Relaxed crystal structures

Bi4I3Br (Cm), relaxed in r2SCAN+rVV10:
{"group": "Cm", "cell": {"a": 14.493, "b": 4.326, "c": 10.596, "beta": 108.17}, "sites": [["Bi", "2a", 0.1745, 0, 0.992], ["Bi", "2a", 0.2051, 0, 0.2913], ["Bi", "2a", 0.8243, 0, 0.015], ["Bi", "2a", 0.8025, 0, 0.7189], ["I", "2a", 0.5443, 0, 0.2262], ["I", "2a", 0.8666, 0, 0.3879], ["I", "2a", 0.1407, 0, 0.6258], ["Br", "2a", 0.4469, 0, 0.7816]]}

CaBi2Br2 (R-3m), relaxed in r2SCAN+rVV10:
{"group": "R-3m", "cell": {"a": 4.272, "c": 33.979}, "sites": [["Ca", "3a", 0, 0, 0], ["Bi", "6c", 0, 0, 0.1919], ["Br", "6c", 0, 0, 0.3786]]}

BiCuBr (R-3m), relaxed in r2SCAN+rVV10:
{"group": "R-3m", "cell": {"a": 4.194, "c": 32.808}, "sites": [["Cu", "6c", 0, 0, 0.2232], ["Bi", "6c", 0, 0, 0.3068], ["Br", "6c", 0, 0, 0.1218]]}

Bi3IBr (C2/m), relaxed in r2SCAN+rVV10:
{"group": "C2/m", "cell": {"a": 13.51, "b": 4.36, "c": 13.866, "beta": 114.91}, "sites": [["Bi", "4i", 0.0387, 0, 0.1196], ["Bi", "4i", 0.3763, 0, 0.0992], ["Bi", "4i", 0.4248, 0, 0.3345], ["Br", "4i", 0.7636, 0, 0.2648], ["I", "4i", 0.1062, 0, 0.4128]]}

Bi3IBr (C2/m), relaxed in r2SCAN+rVV10:
{"group": "C2/m", "cell": {"a": 18.698, "b": 4.342, "c": 9.182, "beta": 96.79}, "sites": [["Bi", "4i", 0.9207, 0, 0.024], ["Bi", "4i", 0.4611, 0, 0.2471], ["Bi", "4i", 0.3211, 0, 0.3848], ["Br", "4i", 0.8921, 0, 0.5643], ["I", "4i", 0.7398, 0, 0.1887]]}

CaBi2Br2 (P-3m1), relaxed in r2SCAN+rVV10:
{"group": "P-3m1", "cell": {"a": 4.26, "c": 11.426}, "sites": [["Ca", "1a", 0, 0, 0], ["Br", "2d", "1/3", "2/3", 0.135], ["Bi", "2d", "1/3", "2/3", 0.5755]]}

Bi4Br3 (P-31m), relaxed in r2SCAN+rVV10:
{"group": "P-31m", "cell": {"a": 7.332, "c": 11.253}, "sites": [["Bi", "2c", "1/3", "2/3", 0], ["Br", "6k", 0.3435, 0, 0.1432], ["Bi", "6k", 0.3329, 0, 0.5773]]}

CaBi2Br2 (P-3m1), relaxed in r2SCAN:
{"group": "P-3m1", "cell": {"a": 4.29, "c": 12.001}, "sites": [["Ca", "1a", 0, 0, 0], ["Br", "2d", "1/3", "2/3", 0.1283], ["Bi", "2d", "1/3", "2/3", 0.5716]]}
